Relaxed point defects in Ca2MoO5 (C2)

Each is one defect in a periodic cell, named by the atoms that it adds and removes. Nearby atoms may have rearranged, and its site needn't be the most stable one. Unless it was free, the lattice is the bulk crystal's, which may come from another functional.

One interstitial H atom (Ca16HMo8O40, charge -1), loosely relaxed in r2SCAN:
65
Lattice="-10.4136 0 0.0113 3.639 -8.6789 -5.3259 -3.639 -8.6789 5.3259" pbc="T T T"
O -4.886 -8.63 -4.649
Ca 0.661 -8.651 -3.959
Ca -4.577 -6.528 -3.971
Ca -4.521 -10.727 -3.901
O -2.207 -10.922 -3.602
O -7.449 -8.662 -3.578
O -2.263 -6.612 -3.624
H -7.545 -5.877 -3.542
O 0.727 -13.244 -1.828
O 0.666 -8.862 -1.654
O -4.544 -6.596 -1.685
O 0.707 -4.25 -1.686
O -4.486 -10.966 -1.648
Ca -7.356 -12.984 -1.361
Ca -2.232 -6.443 -1.381
Ca -2.117 -10.907 -1.278
Ca -7.439 -8.649 -1.326
Ca -7.429 -4.26 -1.274
O -6.937 -15.155 -0.704
O -6.968 -10.814 -0.712
O -1.757 -8.643 -0.68
O -6.99 -6.466 -0.662
O -1.756 -4.243 -0.716
O -1.843 -13.083 -0.633
O -6.972 -2.122 -0.647
Mo 0.059 -13.132 -0.173
O 0.007 -15.25 -0.072
O 0.012 -6.565 -0.052
Mo -0.003 -17.18 -0.01
Mo -5.195 -14.903 0.018
O -5.195 -13.123 0.021
Mo -5.212 -10.548 0.009
O -5.221 -8.772 0.002
Mo -0.006 -8.335 0
Mo -5.217 -6.206 0.001
O -5.217 -4.429 0.004
Mo -10.406 -3.909 0.015
Mo -5.206 -1.85 0.012
O -5.199 -0.078 0.017
O -10.424 -2.106 0.065
O -10.475 -11.312 0.157
O -3.452 -15.162 0.741
O -8.57 -13.07 0.653
O -3.455 -10.799 0.726
O -8.675 -8.64 0.706
O -3.442 -6.469 0.663
O -8.635 -4.24 0.714
O -3.441 -2.142 0.66
Ca -8.32 -10.915 1.309
Ca -2.965 -4.286 1.262
Ca -3.02 -12.965 1.357
Ca -2.99 -8.631 1.358
Ca -8.192 -6.437 1.397
O -5.936 -10.968 1.661
O -11.101 -8.742 1.69
O -5.882 -6.609 1.689
O -11.093 -4.36 1.682
O -11.128 -13.591 1.838
O -8.209 -10.916 3.622
O -2.976 -8.791 3.605
O -8.142 -6.593 3.65
Ca -5.895 -10.739 3.913
Ca -11.082 -8.63 3.989
Ca -5.835 -6.551 3.98
O -5.54 -8.646 4.671

One interstitial H atom (Ca16HMo8O40, atomic moments summing to 0.9 μB), loosely relaxed in r2SCAN:
65
Lattice="-10.4136 0 0.0113 3.639 -8.6789 -5.3259 -3.639 -8.6789 5.3259" pbc="T T T"
O -4.975 -8.627 -4.641
Ca -4.52 -10.757 -3.907
Ca 0.658 -8.658 -3.944
Ca -4.528 -6.502 -3.942
O -2.213 -10.921 -3.609
O -7.453 -8.621 -3.604
O -2.237 -6.624 -3.614
O 0.721 -13.185 -1.806
O -4.501 -10.953 -1.658
O 0.667 -8.878 -1.665
O -4.53 -6.605 -1.678
O 0.71 -4.271 -1.682
Ca -7.35 -12.992 -1.361
Ca -2.22 -6.478 -1.361
Ca -2.155 -10.878 -1.299
Ca -7.437 -8.656 -1.337
Ca -7.422 -4.274 -1.286
O -6.95 -15.172 -0.674
O -6.965 -10.825 -0.704
O -1.761 -8.66 -0.671
O -6.983 -6.475 -0.672
O -1.727 -4.278 -0.706
O -1.829 -13.051 -0.631
O -6.974 -2.128 -0.642
Mo 0.054 -13.014 -0.159
O 0.004 -15.225 -0.094
Mo -0.002 -17.07 -0.021
Mo -5.196 -14.914 0.017
O -5.197 -13.139 0.02
Mo -5.215 -10.54 0.01
O -5.225 -8.768 0.009
Mo -0.002 -8.373 0
O 0.015 -6.604 -0.048
Mo -5.216 -6.211 0.004
O -5.212 -4.436 0.005
Mo -10.405 -3.939 0.023
Mo -5.204 -1.849 0.012
O -5.2 -0.078 0.016
O -10.46 -11.218 0.138
O -10.424 -2.167 0.081
O -3.443 -15.176 0.713
O -8.601 -13.055 0.681
O -3.461 -10.805 0.716
O -8.664 -8.661 0.697
O -3.447 -6.477 0.678
O -8.662 -4.278 0.711
O -3.437 -2.142 0.653
Ca -8.284 -10.892 1.327
Ca -2.972 -4.297 1.276
Ca -3.045 -12.967 1.366
Ca -2.987 -8.639 1.364
Ca -8.2 -6.476 1.381
H -11.189 -14.52 1.745
O -5.924 -10.969 1.67
O -11.095 -8.767 1.698
O -5.893 -6.608 1.69
O -11.098 -4.394 1.689
O -11.132 -13.556 1.81
O -8.203 -10.915 3.627
O -2.968 -8.786 3.624
O -8.168 -6.608 3.642
Ca -5.894 -10.77 3.916
Ca -11.072 -8.642 3.973
Ca -5.88 -6.51 3.96
O -5.454 -8.643 4.657

One interstitial H atom (Ca36HMo18O90, charge +1), relaxed in r2SCAN:
145
Lattice="10.4136 8.6789 -0.0113 7.2779 -4.3395 -10.6517 -8.3425 2.1697 -10.6348" pbc="T T T"
Ca 1.221 -0.043 -19.903
O 8.673 6.558 -19.607
O 1.192 -0.112 -17.655
O 6.392 2.081 -17.663
O 6.399 6.404 -17.66
Ca 3.499 0.018 -17.327
Ca 3.492 4.357 -17.335
Ca 8.699 6.525 -17.33
O -1.259 0.016 -16.653
O 9.156 4.355 -16.653
O 3.952 2.182 -16.644
O 3.954 6.519 -16.65
O 5.717 -0.116 -15.987
Mo 0.505 0.285 -15.966
O 0.503 2.057 -15.962
Mo 5.712 2.466 -15.97
O 5.708 4.234 -15.963
Mo 10.916 4.634 -15.975
O 10.915 6.404 -15.969
Mo 5.712 6.801 -15.97
O 5.717 8.571 -15.981
O 2.264 0.011 -15.286
O 7.479 2.189 -15.306
O 2.268 4.351 -15.287
O 12.676 4.351 -15.302
O 7.471 6.518 -15.29
Ca 7.952 0.026 -14.712
Ca 2.718 -2.156 -14.607
Ca -2.485 0.011 -14.594
Ca 2.73 2.184 -14.601
Ca 7.931 4.355 -14.596
Ca 2.728 6.533 -14.6
O 5.029 -2.27 -14.285
O -0.181 -0.105 -14.28
O 5.042 2.062 -14.275
O -0.175 4.244 -14.275
O 10.234 4.234 -14.285
O 5.029 6.421 -14.278
O 8.025 -0.002 -12.43
O 2.737 -2.306 -12.341
O -2.453 -0.099 -12.335
O 13.143 2.046 -12.344
O 2.765 2.054 -12.341
O -2.445 4.242 -12.333
O 7.95 4.158 -12.325
O 2.748 6.443 -12.334
Ca 10.387 0.011 -12.071
Ca 5.008 -2.203 -12.034
Ca -0.152 0.003 -12.019
Ca -5.341 2.182 -12.016
Ca 5.05 2.183 -12.012
Ca 10.257 4.328 -12.021
Ca -0.134 4.361 -12.015
Ca 5.056 6.525 -12.017
O 5.558 -0.05 -11.289
O 0.318 2.173 -11.333
O 10.709 2.15 -11.318
O -4.881 4.346 -11.309
O 5.518 4.34 -11.332
O 15.941 4.335 -11.336
O 0.314 6.526 -11.32
O 10.716 6.5 -11.332
O 5.522 8.691 -11.332
Mo 7.344 0.203 -10.801
Mo 7.284 -4.027 -10.679
O 7.297 -2.231 -10.738
O 2.066 -0.134 -10.657
Mo 2.069 2.455 -10.659
O 2.077 4.224 -10.656
O 12.476 4.217 -10.652
Mo 7.276 4.631 -10.651
O 7.286 6.398 -10.669
Mo 2.055 -1.907 -10.65
Mo -3.129 0.289 -10.644
O 7.256 1.939 -10.567
O -3.125 2.062 -10.645
Mo 12.482 2.447 -10.646
Mo -3.108 4.609 -10.632
O -3.123 6.383 -10.628
Mo 2.071 6.823 -10.641
O 2.062 8.595 -10.62
O 3.834 -2.167 -9.971
O 8.983 -0.064 -9.954
O -1.37 0.003 -9.968
O -6.594 2.173 -9.975
O 3.842 2.17 -9.98
O 14.239 2.177 -9.976
O -1.352 4.34 -9.965
O 9.031 4.329 -9.968
O 3.829 6.526 -9.969
Ca 4.186 0.026 -9.256
Ca -0.903 2.172 -9.276
Ca 9.491 2.166 -9.279
Ca 4.286 4.355 -9.29
Ca 14.701 4.352 -9.28
Ca -0.908 6.521 -9.269
Ca 9.492 6.514 -9.284
Ca 4.304 8.695 -9.281
H 6.541 -1.393 -8.988
O 1.41 2.048 -8.964
O 11.792 2.05 -8.962
O 6.595 4.218 -8.971
O 1.392 6.411 -8.957
O 11.806 6.395 -8.964
O 6.603 8.574 -8.966
O 6.549 -0.425 -8.898
O -3.786 4.213 -8.94
O 4.338 -0.063 -7.012
O -0.88 2.061 -7.017
O 9.525 2.069 -7.021
O 4.343 4.236 -7.031
O 9.526 6.411 -7.023
O 4.316 8.596 -7.02
Ca 1.422 2.182 -6.704
Ca 6.641 4.364 -6.706
Ca 1.425 6.543 -6.701
Ca 11.827 6.519 -6.698
Ca 6.62 8.696 -6.701
Ca 6.624 0.039 -6.616
O 1.889 0.009 -6.014
O -3.327 2.178 -6
O 7.088 2.196 -6.006
O 1.898 4.354 -6.045
O 7.086 6.525 -6.01
Mo 3.658 4.638 -5.352
O 3.652 6.407 -5.352
Mo 3.635 0.301 -5.318
O 3.637 2.069 -5.319
Mo -1.568 2.452 -5.33
Mo 8.856 2.469 -5.326
O 8.854 4.238 -5.33
Mo 8.845 6.805 -5.332
O 8.848 8.576 -5.335
O 0.197 2.179 -4.652
O 5.404 4.359 -4.652
O 10.605 6.524 -4.653
O 5.392 0.015 -4.626
Ca 0.649 0.019 -3.968
Ca 5.866 2.199 -3.959
Ca 5.86 6.534 -3.963
O 2.961 4.248 -3.661
O 2.946 -0.098 -3.636
O 8.161 6.42 -3.639
O 0.683 -0.096 -1.702
Ca 8.179 6.516 -1.381

One interstitial H atom (Ca16HMo8O40, charge +1), loosely relaxed in HSE06:
65
Lattice="-10.4136 0 0.0113 3.639 -8.6789 -5.3259 -3.639 -8.6789 5.3259" pbc="T T T"
O -5.049 -8.663 -4.651
Ca -4.533 -10.806 -3.932
Ca 0.665 -8.666 -3.925
Ca -4.49 -6.542 -3.92
O -2.232 -10.916 -3.63
O -7.446 -8.604 -3.623
O -2.22 -6.615 -3.622
O 0.729 -13.01 -1.765
O -4.543 -10.954 -1.664
O 0.672 -8.847 -1.656
O -4.53 -6.619 -1.664
O 0.699 -4.336 -1.667
Ca -7.322 -13.009 -1.401
Ca -2.248 -10.832 -1.355
Ca -2.227 -6.499 -1.352
Ca -7.44 -8.672 -1.343
Ca -7.434 -4.291 -1.268
O -6.952 -15.181 -0.652
O -6.964 -10.863 -0.663
O -1.742 -8.682 -0.675
O -6.96 -6.495 -0.673
O -1.723 -4.31 -0.699
O -6.952 -2.134 -0.654
O -1.71 -13.065 -0.625
O 0.012 -15.242 -0.072
Mo 0.061 -12.802 -0.146
Mo 0.002 -17.015 -0.018
Mo -5.2 -14.915 0.017
O -5.2 -13.163 0.015
Mo -5.219 -10.552 0.013
O -5.226 -8.808 0.012
Mo -0.001 -8.372 0.001
O 0.013 -6.629 -0.03
Mo -5.214 -6.21 0.005
O -5.21 -4.462 -0.001
Mo -10.412 -3.985 0.022
Mo -5.206 -1.836 0.013
O -5.202 -0.089 0.017
O -10.437 -11.09 0.094
O -10.428 -2.239 0.059
O -3.449 -15.183 0.686
O -8.732 -13.079 0.708
O -3.468 -10.842 0.68
O -8.68 -8.683 0.698
O -3.469 -6.496 0.684
O -8.682 -4.308 0.713
O -3.462 -2.146 0.666
Ca -2.97 -4.311 1.273
Ca -3.081 -12.985 1.407
Ca -8.197 -10.849 1.383
Ca -2.978 -8.657 1.364
Ca -8.193 -6.497 1.374
H -11.141 -14.391 1.678
O -5.89 -10.962 1.683
O -11.093 -8.777 1.683
O -5.892 -6.601 1.682
O -11.104 -4.42 1.682
O -11.14 -13.424 1.771
O -2.972 -8.739 3.64
O -8.189 -10.91 3.651
O -8.187 -6.611 3.652
Ca -5.884 -10.814 3.945
Ca -11.077 -8.655 3.948
Ca -5.913 -6.535 3.942
O -5.373 -8.671 4.666

One interstitial H atom (Ca16HMo8O40, atomic moments summing to 0.9 μB), loosely relaxed in HSE06:
65
Lattice="-10.4136 0 0.0113 3.639 -8.6789 -5.3259 -3.639 -8.6789 5.3259" pbc="T T T"
O -5.052 -8.656 -4.642
Ca -4.503 -10.794 -3.893
Ca 0.664 -8.675 -3.933
Ca -4.507 -6.467 -3.938
O -2.205 -10.911 -3.623
O -7.459 -8.579 -3.621
O -2.236 -6.607 -3.621
H -7.55 -5.829 -3.566
O 0.715 -13.184 -1.784
O 0.665 -8.864 -1.664
O -4.536 -6.596 -1.671
O 0.702 -4.268 -1.677
O -4.495 -10.932 -1.646
Ca -7.37 -12.996 -1.352
Ca -2.228 -6.486 -1.362
Ca -2.15 -10.89 -1.291
Ca -7.449 -8.656 -1.343
Ca -7.435 -4.279 -1.289
O -6.936 -15.2 -0.661
O -1.847 -13.042 -0.66
O -6.938 -10.82 -0.718
O -1.747 -8.664 -0.665
O -6.969 -6.479 -0.671
O -1.719 -4.289 -0.7
O -6.964 -2.131 -0.634
Mo 0.057 -12.956 -0.151
O 0.011 -15.265 -0.099
O 0.021 -6.629 -0.066
Mo 0.001 -17.032 -0.022
Mo -5.198 -14.91 0.019
O -5.198 -13.163 0.019
Mo -5.214 -10.521 0.006
O -5.222 -8.77 0.002
Mo -0.003 -8.377 -0.001
Mo -5.217 -6.208 0.003
O -5.214 -4.456 0.004
Mo -10.407 -3.953 0.02
Mo -5.201 -1.855 0.013
O -5.194 -0.106 0.014
O -10.428 -2.206 0.081
O -10.483 -11.179 0.199
O -3.444 -2.15 0.648
O -3.46 -15.204 0.7
O -8.567 -13.037 0.674
O -3.484 -10.804 0.723
O -8.679 -8.662 0.689
O -3.464 -6.484 0.674
O -8.674 -4.288 0.705
Ca -3.024 -12.97 1.347
Ca -8.281 -10.897 1.322
Ca -2.964 -4.31 1.294
Ca -2.972 -8.641 1.366
Ca -8.196 -6.483 1.38
O -5.927 -10.929 1.657
O -11.093 -8.71 1.7
O -5.893 -6.598 1.679
O -11.092 -4.392 1.678
O -11.132 -13.546 1.797
O -8.209 -10.92 3.642
O -2.963 -8.764 3.643
O -8.174 -6.601 3.651
Ca -5.909 -10.807 3.903
Ca -5.906 -6.479 3.949
Ca -11.071 -8.656 3.962
O -5.374 -8.676 4.66

One interstitial H atom (Ca16HMo8O40, charge -1), loosely relaxed in HSE06:
65
Lattice="-10.4136 0 0.0113 3.639 -8.6789 -5.3259 -3.639 -8.6789 5.3259" pbc="T T T"
O -4.875 -8.625 -4.635
Ca 0.673 -8.658 -3.974
Ca -4.568 -6.53 -3.97
Ca -4.498 -10.707 -3.892
O -2.201 -10.905 -3.614
O -7.456 -8.596 -3.599
O -2.266 -6.575 -3.636
H -7.544 -5.867 -3.517
O 0.725 -13.215 -1.832
O -4.55 -6.6 -1.671
O 0.707 -4.229 -1.671
O -4.482 -10.941 -1.635
O 0.66 -8.864 -1.649
Ca -7.364 -12.987 -1.364
Ca -2.24 -6.474 -1.39
Ca -2.113 -10.92 -1.272
Ca -7.449 -8.66 -1.34
Ca -7.436 -4.277 -1.267
O -6.91 -15.161 -0.709
O -6.946 -10.821 -0.722
O -1.745 -8.659 -0.669
O -6.98 -6.482 -0.653
O -1.708 -4.262 -0.711
O -1.838 -13.085 -0.634
O -6.955 -2.144 -0.64
Mo 0.065 -13.169 -0.187
O 0.013 -15.184 -0.084
O 0.016 -6.603 -0.062
Mo -0.005 -17.112 -0.01
Mo -5.195 -14.874 0.019
O -5.193 -13.121 0.022
Mo -5.213 -10.53 0.008
O -5.219 -8.777 0.001
Mo -0.007 -8.35 0
Mo -5.217 -6.217 0.002
O -5.216 -4.464 0.005
Mo -10.406 -3.894 0.016
Mo -5.205 -1.845 0.01
O -5.197 -0.1 0.011
O -10.428 -2.139 0.073
O -10.484 -11.364 0.169
O -8.572 -13.078 0.639
O -3.481 -15.166 0.746
O -3.479 -10.804 0.733
O -8.688 -8.659 0.695
O -3.452 -6.481 0.659
O -8.684 -4.262 0.712
O -3.458 -2.162 0.65
Ca -8.332 -10.936 1.305
Ca -2.96 -4.301 1.258
Ca -2.994 -12.967 1.356
Ca -2.976 -8.64 1.372
Ca -8.183 -6.471 1.407
O -5.945 -10.931 1.647
O -11.094 -8.726 1.688
O -5.877 -6.608 1.678
O -11.096 -4.345 1.67
O -11.133 -13.585 1.85
O -8.216 -10.915 3.634
O -2.977 -8.748 3.628
O -8.14 -6.562 3.664
Ca -5.915 -10.72 3.903
Ca -11.094 -8.637 4.003
Ca -5.842 -6.554 3.977
O -5.554 -8.641 4.656

One interstitial Na atom (Ca36Mo18NaO90, charge +1), relaxed in r2SCAN:
145
Lattice="10.4136 8.6789 -0.0113 7.2779 -4.3395 -10.6517 -8.3425 2.1697 -10.6348" pbc="T T T"
Ca 1.167 -0.005 -19.898
O 8.655 6.483 -19.616
O 6.388 6.417 -17.674
O 1.181 -0.146 -17.635
O 6.434 2.034 -17.613
Ca 3.487 4.354 -17.357
Ca 8.706 6.56 -17.352
Ca 3.485 0.006 -17.313
O -1.256 0.047 -16.646
O 3.981 2.185 -16.646
O 9.115 4.377 -16.631
O 5.71 -0.168 -15.979
Mo 0.498 0.317 -15.96
O 0.522 2.087 -15.992
O 5.731 4.217 -15.951
Mo 5.692 6.857 -16.007
Mo 5.727 2.446 -15.944
Mo 10.88 4.605 -15.938
O 10.872 6.373 -15.86
O 2.256 0.022 -15.275
O 12.63 4.331 -15.251
O 2.278 4.363 -15.311
O 7.465 6.612 -15.325
O 7.505 2.188 -15.196
Ca 7.874 -0.089 -14.659
Ca 2.699 -2.151 -14.593
Ca -2.494 0.069 -14.593
Ca 2.72 2.201 -14.599
Ca 7.835 4.496 -14.637
Ca 2.727 6.532 -14.599
O 5.003 -2.297 -14.277
O -0.191 -0.045 -14.271
O 5.027 2.024 -14.276
O 10.154 4.091 -14.262
O -0.155 4.256 -14.276
O 5.047 6.451 -14.302
Na 9.037 2.193 -13.264
O 8.025 0.114 -12.393
O 8.024 4.119 -12.368
O 2.719 -2.257 -12.322
O -2.468 -0.042 -12.326
O 13.161 2.013 -12.347
O 2.753 2.1 -12.337
O -2.443 4.221 -12.314
O 2.744 6.432 -12.334
Ca 5.034 -2.157 -12.023
Ca 10.328 -0.088 -11.984
Ca -0.165 0.069 -12.012
Ca -5.365 2.166 -12.004
Ca 5.046 2.181 -12.023
Ca -0.138 4.374 -12.008
Ca 10.357 4.489 -12
Ca 5.051 6.542 -12.022
O 5.562 0.003 -11.355
O 10.681 2.188 -11.422
O 5.551 4.348 -11.374
O 0.32 2.208 -11.313
O -4.882 4.295 -11.29
O 15.923 4.358 -11.345
O 0.307 6.526 -11.296
O 10.718 6.61 -11.316
O 5.514 8.694 -11.313
Mo 7.275 -4.023 -10.669
O 7.299 -2.25 -10.723
Mo 7.296 0.312 -10.654
Mo 12.463 2.436 -10.678
O 12.462 4.208 -10.678
Mo 7.302 4.617 -10.685
O 7.312 6.386 -10.746
Mo 2.077 -1.821 -10.626
O 2.104 -0.054 -10.627
Mo -3.141 0.305 -10.625
O -3.142 2.075 -10.594
O 7.292 2.084 -10.609
Mo 2.08 2.483 -10.639
O 2.085 4.253 -10.633
Mo -3.114 4.589 -10.61
O -3.148 6.362 -10.628
Mo 2.072 6.811 -10.632
O 2.065 8.58 -10.628
O 3.83 -2.133 -9.963
O -1.383 0.027 -9.956
O 9.044 -0.017 -9.99
O -6.599 2.183 -9.957
O 3.85 2.2 -9.974
O 14.211 2.18 -9.975
O 9.067 4.374 -10.003
O 3.838 6.527 -9.967
O -1.356 4.348 -9.939
Ca 4.311 0.047 -9.276
Ca -0.905 2.184 -9.266
Ca 9.485 2.202 -9.305
Ca 4.31 4.371 -9.294
Ca 14.697 4.365 -9.304
Ca 9.478 6.55 -9.283
Ca 4.283 8.704 -9.271
Ca -0.902 6.525 -9.246
O 6.611 -0.076 -8.968
O 11.759 2.03 -9.007
O 1.402 2.089 -8.95
O 6.627 4.29 -8.987
O 11.795 6.435 -8.969
O 6.589 8.542 -8.952
O -3.806 4.221 -8.919
O 1.401 6.434 -8.933
O 4.316 0.002 -7.019
O -0.909 2.012 -7.013
O 9.524 2.099 -7.038
O 4.316 4.245 -7.024
O 9.496 6.423 -7.024
O 4.277 8.631 -6.988
Ca 6.617 0.046 -6.695
Ca 1.396 2.17 -6.697
Ca 6.617 4.355 -6.702
Ca 1.431 6.541 -6.667
Ca 11.797 6.549 -6.708
Ca 6.586 8.673 -6.687
O 1.876 0.02 -6.002
O -3.364 2.152 -5.994
O 7.088 2.199 -6.004
O 1.869 4.326 -5.999
O 12.285 4.364 -6.033
O 7.055 6.506 -5.996
O 3.636 6.414 -5.398
O 14.02 6.453 -5.396
Mo 3.624 0.33 -5.316
O 3.596 2.103 -5.26
Mo -1.602 2.398 -5.329
Mo 8.855 2.478 -5.34
O 8.847 4.248 -5.336
Mo 3.623 4.644 -5.34
Mo 8.823 6.793 -5.327
O 8.807 8.563 -5.324
O 5.39 0.043 -4.654
O 10.586 6.515 -4.66
O 0.166 2.117 -4.646
O 5.355 4.334 -4.633
Ca 0.65 -0.014 -3.951
Ca 5.883 2.187 -3.946
Ca 5.854 6.505 -3.948
O 2.955 -0.105 -3.632
O 2.898 4.451 -3.601
O 8.15 6.403 -3.631
O 0.675 -0.118 -1.694
Ca 8.194 6.524 -1.37

One interstitial Na atom (Ca16Mo8NaO40, charge +1), loosely relaxed in HSE06:
65
Lattice="-10.4136 0 0.0113 3.639 -8.6789 -5.3259 -3.639 -8.6789 5.3259" pbc="T T T"
O -5.042 -8.707 -4.633
Ca -4.514 -10.852 -3.956
Ca 0.62 -8.538 -3.997
Ca -4.525 -6.537 -3.957
O -2.201 -6.622 -3.656
O -2.214 -10.985 -3.637
O -7.49 -8.882 -3.639
Na 1.747 -10.822 -2.601
O 0.748 -12.928 -1.731
O -4.541 -10.965 -1.703
O 0.748 -8.865 -1.71
O -4.538 -6.646 -1.691
O 0.691 -4.392 -1.699
Ca -2.244 -10.854 -1.386
Ca -7.352 -8.542 -1.358
Ca -2.212 -6.539 -1.391
Ca -7.425 -4.294 -1.366
Ca -7.379 -13.117 -1.341
O -6.997 -10.841 -0.761
O -6.929 -15.25 -0.676
O -1.675 -13.013 -0.7
O -1.696 -8.712 -0.71
O -6.948 -6.439 -0.674
O -1.725 -4.368 -0.69
O -6.89 -2.163 -0.653
O 0.016 -6.669 -0.051
O -0.002 -2.26 -0.078
Mo -0.001 -17.094 -0.005
O -10.405 -15.347 0.045
Mo -5.189 -14.899 -0.012
O -5.25 -13.154 -0.04
Mo -10.378 -12.677 0.014
O -10.36 -10.932 0.04
Mo -5.24 -10.566 -0.043
O -5.249 -8.82 -0.038
Mo -10.379 -8.415 -0.007
Mo -5.187 -6.223 -0.012
O -5.122 -4.479 -0.001
Mo -0.001 -4.003 -0.033
Mo -5.146 -1.883 0.038
O -5.135 -0.137 0.051
O -3.492 -10.847 0.639
O -3.428 -15.113 0.653
O -8.655 -13.048 0.665
O -8.629 -8.663 0.665
O -3.447 -6.573 0.652
O -8.702 -4.335 0.684
O -3.392 -2.165 0.76
Ca -2.987 -4.443 1.311
Ca -2.952 -12.975 1.356
Ca -8.176 -10.829 1.386
Ca -2.954 -8.71 1.352
Ca -8.171 -6.493 1.373
O -5.906 -10.962 1.632
O -11.065 -13.042 1.684
O -11.056 -8.776 1.669
O -5.864 -6.604 1.663
O -11.122 -4.259 1.706
O -2.964 -8.763 3.639
O -8.151 -6.621 3.644
O -8.113 -10.942 3.687
Ca -5.843 -10.831 3.934
Ca -5.842 -6.493 3.934
Ca -11.069 -8.709 3.957
O -5.388 -8.664 4.64

One interstitial Na atom (Ca16Mo8NaO40, atomic moments summing to 0.9 μB), relaxed in HSE06:
65
Lattice="-10.4136 0 0.0113 3.639 -8.6789 -5.3259 -3.639 -8.6789 5.3259" pbc="T T T"
O -5.035 -8.713 -4.634
Ca -4.513 -10.856 -3.95
Ca 0.616 -8.547 -3.972
Ca -4.527 -6.545 -3.96
O -2.21 -6.63 -3.658
O -2.21 -10.984 -3.635
O -7.477 -8.903 -3.649
Na 1.735 -10.824 -2.585
O 0.765 -8.891 -1.763
O 0.753 -12.961 -1.737
O -4.528 -10.955 -1.701
O -4.537 -6.625 -1.695
O 0.698 -4.379 -1.713
Ca -2.213 -10.799 -1.374
Ca -2.217 -6.57 -1.388
Ca -7.426 -4.295 -1.371
Ca -7.38 -13.113 -1.338
Ca -7.407 -8.54 -1.334
O -6.989 -10.854 -0.771
O -6.927 -15.247 -0.677
O -1.679 -13.018 -0.706
O -1.766 -8.693 -0.724
O -6.945 -6.426 -0.68
O -1.728 -4.372 -0.695
O -6.893 -2.173 -0.648
O -5.25 -8.811 -0.051
O -0.002 -2.287 -0.081
Mo 0.001 -17.111 -0.007
O -10.404 -15.357 0.041
Mo -5.188 -14.908 -0.007
O -5.247 -13.163 -0.03
Mo -10.376 -12.705 0.009
O -10.363 -10.97 0.03
Mo -5.241 -10.554 -0.045
Mo -10.374 -8.342 -0.014
O 0.013 -6.587 -0.034
Mo -5.191 -6.223 -0.012
O -5.125 -4.475 0.005
Mo 0.003 -4.034 -0.036
Mo -5.146 -1.896 0.037
O -5.136 -0.149 0.045
O -3.502 -10.854 0.647
O -3.427 -15.116 0.661
O -8.65 -13.054 0.666
O -8.559 -8.644 0.679
O -3.456 -6.562 0.659
O -8.693 -4.338 0.682
O -3.389 -2.177 0.751
Ca -2.948 -12.972 1.344
Ca -2.885 -8.713 1.332
Ca -2.98 -4.444 1.309
Ca -8.211 -10.763 1.374
Ca -8.175 -6.52 1.375
O -5.923 -10.939 1.629
O -11.068 -13.067 1.683
O -11.059 -8.811 1.718
O -5.868 -6.593 1.667
O -11.123 -4.249 1.711
O -2.971 -8.785 3.645
O -8.116 -10.952 3.685
O -8.142 -6.615 3.651
Ca -5.843 -10.834 3.926
Ca -11.057 -8.716 3.921
Ca -5.839 -6.502 3.936
O -5.392 -8.67 4.639

One interstitial Li atom (Ca16LiMo8O40, charge -1), loosely relaxed in r2SCAN:
65
Lattice="-10.4136 0 0.0113 3.639 -8.6789 -5.3259 -3.639 -8.6789 5.3259" pbc="T T T"
O -4.893 -8.673 -4.685
Ca 0.634 -8.609 -4.001
Ca -4.687 -6.54 -3.963
Ca -4.556 -10.785 -3.947
O -2.354 -6.642 -3.676
O -2.24 -10.941 -3.626
O -7.458 -8.8 -3.593
O 0.711 -13.419 -1.746
O -4.534 -10.964 -1.677
O 0.671 -8.702 -1.707
O -4.551 -6.573 -1.67
O 0.646 -4.365 -1.733
Ca -7.411 -12.92 -1.363
Ca -2.255 -6.399 -1.405
Ca -7.46 -4.298 -1.363
Ca -2.166 -10.876 -1.346
Ca -7.444 -8.6 -1.34
O -7.108 -15.15 -0.767
O -1.833 -13.052 -0.723
O -7 -10.765 -0.705
O -1.761 -8.619 -0.728
O -6.977 -6.451 -0.661
O -1.847 -4.236 -0.705
O -6.972 -2.167 -0.684
O -0.01 -11.173 -0.113
O 0.013 -2.087 -0.111
Mo -0.016 -17.313 0.014
O -10.41 -15.34 0.028
Mo -5.312 -14.933 -0.03
O -5.306 -13.15 -0.04
Mo -0.03 -12.978 -0.003
Mo -5.233 -10.547 -0.01
O -5.198 -8.772 0
Mo -0.019 -8.31 -0.029
O -0.043 -6.534 0.015
Mo -5.21 -6.182 0.025
O -5.198 -4.41 0.023
Mo -0.018 -3.949 -0.048
Mo -5.218 -1.875 -0.002
O -5.255 -0.093 -0.012
O -3.543 -15.147 0.673
O -8.618 -13.013 0.665
O -3.467 -10.835 0.682
O -8.682 -8.606 0.671
O -3.444 -6.468 0.7
O -8.615 -4.241 0.651
O -3.455 -2.109 0.673
Ca -3.031 -13.011 1.312
Ca -8.295 -10.848 1.316
Ca -2.985 -8.672 1.297
Ca -2.98 -4.25 1.333
Ca -8.216 -6.394 1.367
O -11.093 -8.825 1.641
O -11.121 -13.261 1.696
O -5.936 -10.964 1.652
O -5.909 -6.586 1.699
O -11.089 -4.269 1.674
O -2.912 -8.491 3.533
O -8.201 -10.916 3.612
O -8.247 -6.647 3.616
Li -2.642 -6.573 3.748
Ca -5.893 -10.765 3.917
Ca -11.031 -8.697 3.951
Ca -5.898 -6.547 3.984
O -5.53 -8.645 4.639
